Relaxed structures: Mn7PdN2

In Mn7PdN2, one N atom in 8 was replaced by C or O. All runs used one cell of 40 atoms, in which the atoms and the lattice relaxed.

Mn7PdN2 (P4/mmm), spin-polarized, relaxed in PBEsol (doubtful):
{"group": "P4/mmm", "cell": {"a": 3.697, "c": 7.675}, "sites": [["Mn", "1a", 0, 0, 0], ["Mn", "1b", 0, 0, 0.5], ["Mn", "1c", 0.5, 0.5, 0], ["Mn", "4i", 0, 0.5, 0.2239], ["N", "2g", 0, 0, 0.25], ["Pd", "1d", 0.5, 0.5, 0.5]]}

C substituting for N in Mn7PdN2 (P4/mmm), 1 in 8, spin-polarized, relaxed in PBEsol (doubtful):
{"group": "I4mm", "cell": {"a": 7.404, "c": 15.358}, "sites": [["C", "2a", 0, 0, 0.1254], ["Mn", "2a", 0, 0, 0.2512], ["Mn", "2a", 0, 0, 0.5004], ["Mn", "2a", 0, 0, 0.7498], ["Mn", "2a", 0, 0, 0.999], ["Mn", "4b", 0, 0.5, 0.2498], ["Mn", "4b", 0, 0.5, 0.4997], ["Mn", "8c", 0.2486, 0.2486, 0.0006], ["Mn", "8d", 0, 0.25, 0.6119], ["Mn", "8d", 0, 0.2501, 0.8877], ["Mn", "8d", 0, 0.2502, 0.3882], ["Mn", "8d", 0, 0.2507, 0.1115], ["N", "2a", 0, 0, 0.3767], ["N", "2a", 0, 0, 0.625], ["N", "2a", 0, 0, 0.8745], ["N", "4b", 0, 0.5, 0.1248], ["N", "4b", 0, 0.5, 0.3748], ["Pd", "8c", 0.2499, 0.2499, 0.2499]]}

O substituting for N in Mn7PdN2 (P4/mmm), 1 in 8, spin-polarized, relaxed in PBEsol (doubtful):
{"group": "I4mm", "cell": {"a": 7.399, "c": 15.373}, "sites": [["Mn", "2a", 0, 0, 0.2533], ["Mn", "2a", 0, 0, 0.5008], ["Mn", "2a", 0, 0, 0.7501], ["Mn", "2a", 0, 0, 0.9986], ["Mn", "4b", 0, 0.5, 0.2497], ["Mn", "4b", 0, 0.5, 0.4998], ["Mn", "8c", 0.2498, 0.2498, 0.4995], ["Mn", "8d", 0, 0.2495, 0.6118], ["Mn", "8d", 0, 0.25, 0.3887], ["Mn", "8d", 0, 0.2506, 0.8876], ["Mn", "8d", 0, 0.2524, 0.1114], ["N", "2a", 0, 0, 0.3756], ["N", "2a", 0, 0, 0.6252], ["N", "2a", 0, 0, 0.8758], ["N", "4b", 0, 0.5, 0.1249], ["N", "4b", 0, 0.5, 0.3746], ["O", "2a", 0, 0, 0.1283], ["Pd", "8c", 0.2493, 0.2493, 0.2496]]}
